Relaxed surfaces of N9Sc6Hf2Na (R3m)

Miller indices refer to the conventional cell with roughly a = 3.2 Å, c = 71.7 Å. A slab's termination, or an adsorbate's site, needn't be the most stable one. Unless it was free, the lattice is the bulk crystal's, which may come from another functional.

A (0001) slab (4 Hf, 18 N, 2 Na and 12 Sc atoms), relaxed in r2SCAN with the first 24 atoms held:
36
Lattice="3.1985 0 0 0 5.5399 0 0 0 39.0689" pbc="T T F"
N 0 1.847 11.882
N 1.599 4.617 11.882
Sc 1.599 0.923 13.153
Sc 0 3.693 13.153
N 0 0 14.464
N 1.599 2.77 14.464
Sc 0 1.847 15.746
Sc 1.599 4.617 15.746
N 1.599 0.923 17.054
N 0 3.693 17.054
Sc 0 0 18.337
Sc 1.599 2.77 18.337
N 0 1.847 19.645
N 1.599 4.617 19.645
Sc 1.599 0.923 20.928
Sc 0 3.693 20.928
N 0 0 22.236
N 1.599 2.77 22.236
Sc 0 1.847 23.519
Sc 1.599 4.617 23.519
N 1.599 0.923 24.827
N 0 3.693 24.827
Sc 0 0 26.111
Sc 1.599 2.77 26.111
Na 0 1.891 7.971
N 1.599 0.948 9.435
N 0 3.668 9.497
Hf 0 5.519 10.396
Hf 1.599 2.784 10.482
N 0 1.852 27.381
N 1.599 4.611 27.411
Hf 1.599 0.912 28.787
Hf 0 3.718 28.876
N 0 0.031 29.777
N 1.599 2.745 29.842
Na 0 1.803 31.29

A (11-20) slab (14 Hf, 63 N, 7 Na and 42 Sc atoms), relaxed in r2SCAN with the first 54 atoms held:
126
Lattice="5.5399 0 0 1.8466 24.0689 0 0 0 24.5954" pbc="T T F"
N 5.54 0.01 10.698
Sc 1.847 1.292 10.698
N 3.693 2.601 10.698
Sc 5.54 3.884 10.698
N 1.847 5.192 10.698
Sc 3.693 6.476 10.698
N 5.54 7.773 10.698
Hf 1.847 9.194 10.698
N 3.693 10.193 10.698
Na 5.54 11.934 10.698
N 3.693 13.883 10.698
Hf 5.54 14.873 10.698
N 1.847 16.316 10.698
Sc 3.693 17.587 10.698
N 5.54 18.897 10.698
Sc 1.847 20.179 10.698
N 3.693 21.488 10.698
Sc 5.54 22.77 10.698
N 2.77 0.01 12.298
Sc 4.617 1.292 12.298
N 0.923 2.601 12.298
Sc 2.77 3.884 12.298
N 4.617 5.192 12.298
Sc 0.923 6.476 12.298
N 2.77 7.773 12.298
Hf 4.617 9.194 12.298
N 0.923 10.193 12.298
Na 2.77 11.934 12.298
N 6.463 13.883 12.298
Hf 2.77 14.873 12.298
N 4.617 16.316 12.298
Sc 6.463 17.587 12.298
N 2.77 18.897 12.298
Sc 4.617 20.179 12.298
N 6.463 21.488 12.298
Sc 2.77 22.77 12.298
N 5.54 0.01 13.897
Sc 1.847 1.292 13.897
N 3.693 2.601 13.897
Sc 5.54 3.884 13.897
N 1.847 5.192 13.897
Sc 3.693 6.476 13.897
N 5.54 7.773 13.897
Hf 1.847 9.194 13.897
N 3.693 10.193 13.897
Na 5.54 11.934 13.897
N 3.693 13.883 13.897
Hf 5.54 14.873 13.897
N 1.847 16.316 13.897
Sc 3.693 17.587 13.897
N 5.54 18.897 13.897
Sc 1.847 20.179 13.897
N 3.693 21.488 13.897
Sc 5.54 22.77 13.897
Na 4.138 11.977 6.411
N 3.379 10.105 7.389
N 3.986 14.016 7.367
N 0.034 0.03 7.606
Sc 1.814 1.289 7.622
N 3.71 2.63 7.605
Sc 5.493 3.894 7.623
N 1.822 5.226 7.613
Sc 3.606 6.5 7.614
N 5.431 7.78 7.61
Hf 1.646 9.102 7.611
Hf 5.752 14.945 7.618
N 1.959 16.322 7.617
Sc 3.767 17.553 7.607
N 5.6 18.886 7.611
Sc 1.855 20.156 7.622
N 3.736 21.495 7.605
Sc 5.522 22.757 7.622
Hf 4.476 9.261 8.903
Hf 2.928 14.839 8.921
N 2.772 0.005 9.006
Sc 4.608 1.304 9.002
N 0.912 2.605 9.008
Sc 2.748 3.902 9.002
N 4.58 5.206 9.012
Sc 0.861 6.484 9.036
N 2.69 7.813 9.004
Na 2.587 11.892 8.99
N 4.703 16.272 9.006
Sc 6.525 17.587 9.038
N 2.809 18.876 9.004
Sc 4.634 20.171 9.005
N 6.478 21.474 9.004
Sc 2.772 22.772 9.004
N 0.874 10.167 9.061
N 6.539 13.902 9.068
N 0.874 10.167 15.534
N 6.539 13.902 15.527
N 2.772 0.005 15.589
Sc 4.608 1.304 15.593
N 0.912 2.605 15.587
Sc 2.748 3.902 15.593
N 4.58 5.206 15.583
Sc 0.861 6.484 15.559
N 2.69 7.813 15.592
Na 2.587 11.892 15.606
N 4.703 16.272 15.59
Sc 6.525 17.587 15.558
N 2.809 18.876 15.591
Sc 4.634 20.171 15.59
N 6.478 21.474 15.592
Sc 2.772 22.772 15.592
Hf 4.476 9.261 15.692
Hf 2.928 14.839 15.675
N 0.034 0.03 16.989
Sc 1.814 1.289 16.973
N 3.71 2.63 16.99
Sc 5.493 3.894 16.972
N 1.822 5.226 16.983
Sc 3.606 6.5 16.981
N 5.431 7.78 16.985
Hf 1.646 9.102 16.984
Hf 5.752 14.945 16.977
N 1.959 16.322 16.979
Sc 3.767 17.553 16.988
N 5.6 18.886 16.984
Sc 1.855 20.156 16.973
N 3.736 21.495 16.99
Sc 5.522 22.757 16.973
N 3.379 10.105 17.207
N 3.986 14.016 17.228
Na 4.138 11.977 18.184

A (0001) slab (2 Hf, 9 N, 1 Na and 6 Sc atoms), relaxed in r2SCAN with the first 10 atoms held:
18
Lattice="3.1985 0 0 -1.5992 2.77 0 0 0 37.1198" pbc="T T F"
N 0 1.847 12.514
Sc 1.599 0.923 13.796
N 0 0 15.105
Sc 0 1.847 16.387
N 1.599 0.923 17.696
Sc 0 0 18.978
N 0 1.847 20.287
Sc 1.599 0.923 21.57
N 0 0 22.878
Sc 0 1.847 24.162
N 0 0 7.612
Hf 0 1.847 8.437
N 1.599 0.923 9.975
Sc 0 0 11.169
N 1.599 0.923 25.499
Hf 0 0 26.881
N 0 1.847 27.922
Na 1.599 0.923 29.558

A (1 0 -1 19) slab (10 Hf, 45 N, 5 Na and 30 Sc atoms), relaxed in r2SCAN with the first 18 atoms held:
90
Lattice="3.1985 0 0 -1.5992 29.7837 0 0 0 24.4613" pbc="T T F"
Na 0 12.907 11.977
Hf 0 9.606 12.098
Sc 0 3.138 12.242
N 1.599 4.74 12.217
Sc 0 6.321 12.207
N 1.599 7.913 12.189
N 1.599 1.558 12.251
N 1.599 10.956 12.256
N 0 15.57 12.321
Sc 1.599 23.377 12.343
N 0 24.979 12.319
Sc 1.599 26.559 12.309
N 0 28.16 12.285
Sc 1.599 29.741 12.276
N 0 18.624 12.38
Sc 1.599 20.195 12.378
N 0 21.798 12.352
Hf 1.599 16.914 12.484
Na 0 9.944 7.486
N 1.599 7.614 7.745
N 1.599 1.496 7.816
Sc 0 3.012 7.806
N 1.599 4.644 7.754
Hf 0 6.24 7.779
Sc 1.599 29.643 7.844
N 0 12.349 7.851
N 0 21.787 7.93
Sc 1.599 23.301 7.915
N 0 24.952 7.891
Sc 1.599 26.477 7.879
N 0 28.118 7.854
Hf 1.599 13.608 7.997
N 0 15.458 7.968
Sc 1.599 16.924 7.983
N 0 18.623 7.966
Sc 1.599 20.114 7.954
Hf 1.599 8.026 9.814
Na 1.599 11.355 9.767
N 0 6.272 9.877
Sc 1.599 1.483 10.014
N 0 3.113 9.975
Sc 1.599 4.649 9.999
N 0 9.333 9.985
Sc 0 28.099 10.045
N 1.599 29.718 10.019
N 1.599 13.906 10.063
Sc 0 18.549 10.144
N 1.599 20.186 10.144
Sc 0 21.742 10.103
N 1.599 23.363 10.099
Sc 0 24.924 10.075
N 1.599 26.541 10.057
Hf 0 15.252 10.22
N 1.599 16.998 10.158
N 0 6.343 14.423
Sc 1.599 7.96 14.435
N 0 9.524 14.406
Hf 1.599 11.265 14.37
Na 1.599 14.592 14.354
N 0 -0.003 14.515
Sc 1.599 1.587 14.503
N 0 3.171 14.472
Sc 1.599 4.768 14.474
N 0 12.606 14.539
Sc 0 28.198 14.533
N 1.599 17.202 14.587
Sc 0 21.865 14.576
N 1.599 23.435 14.594
Sc 0 25.031 14.563
N 1.599 26.608 14.554
N 1.599 20.281 14.685
Hf 0 18.484 14.772
N 1.599 4.754 16.64
Sc 0 6.388 16.621
N 1.599 7.898 16.601
Sc 0 9.567 16.592
N 1.599 11.033 16.605
Hf 0 12.863 16.613
Sc 0 0.032 16.698
N 1.599 1.601 16.681
Sc 0 3.206 16.662
Sc 1.599 26.652 16.732
N 0 28.228 16.718
N 1.599 14.104 16.83
N 0 18.98 16.812
Hf 1.599 20.291 16.791
N 0 21.943 16.813
Sc 1.599 23.504 16.767
N 0 25.077 16.754
Na 0 16.016 16.891

A (1 0 -1 10) slab (8 Hf, 36 N, 4 Na and 24 Sc atoms), relaxed in r2SCAN with the first 40 atoms held:
72
Lattice="3.1985 0 0 0 25.7791 0 0 0 29.2526" pbc="T T F"
N 1.599 16.652 11.738
Sc 1.599 0.65 11.943
Sc 0 18.179 12.141
N 0 2.202 12.337
N 1.599 19.732 12.535
Sc 1.599 3.732 12.739
N 0 11.639 12.672
Sc 0 21.26 12.937
N 0 5.273 13.137
Hf 1.599 12.894 13.18
N 1.599 22.812 13.331
Hf 1.599 6.931 13.49
N 0 14.572 13.525
Sc 0 24.34 13.734
Sc 1.599 16.09 13.932
N 0 8.194 13.994
N 1.599 0.114 14.127
Na 1.599 10.15 14.233
N 0 17.644 14.325
Sc 0 1.642 14.53
Sc 1.599 19.171 14.728
N 1.599 3.194 14.923
N 0 20.724 15.121
Sc 0 4.724 15.325
N 1.599 12.631 15.259
Sc 1.599 22.252 15.524
N 1.599 6.266 15.723
Hf 0 13.886 15.766
N 0 23.804 15.917
Hf 0 7.923 16.076
N 1.599 15.565 16.111
Sc 1.599 25.332 16.32
Sc 0 17.082 16.518
N 1.599 9.186 16.58
N 0 1.106 16.713
Na 0 11.142 16.819
N 1.599 18.636 16.911
Sc 1.599 2.634 17.116
Sc 0 20.163 17.314
N 0 4.186 17.509
N 0 10.117 7.277
Hf 1.599 11.149 7.838
N 0 12.821 8.45
Sc 1.599 14.162 8.864
Na 0 8.964 9.303
N 0 15.769 9.286
Sc 1.599 17.212 9.635
N 1.599 10.663 9.899
N 0 18.795 10.051
Sc 1.599 20.27 10.43
Hf 0 11.857 10.568
N 0 21.851 10.835
N 1.599 13.571 10.988
Sc 1.599 23.339 11.219
Sc 0 15.105 11.33
N 0 24.925 11.6
N 1.599 21.701 17.663
Sc 1.599 5.707 17.925
Sc 0 23.254 18.031
N 0 7.244 18.266
N 1.599 24.777 18.425
Hf 1.599 8.924 18.725
Sc 0 0.545 18.821
N 1.599 2.051 19.206
N 0 10.19 19.249
Sc 0 3.608 19.619
Na 1.599 12.023 19.921
N 1.599 5.073 19.976
Sc 0 6.662 20.397
N 1.599 8.036 20.768
Hf 0 9.762 21.357
N 1.599 10.792 21.886
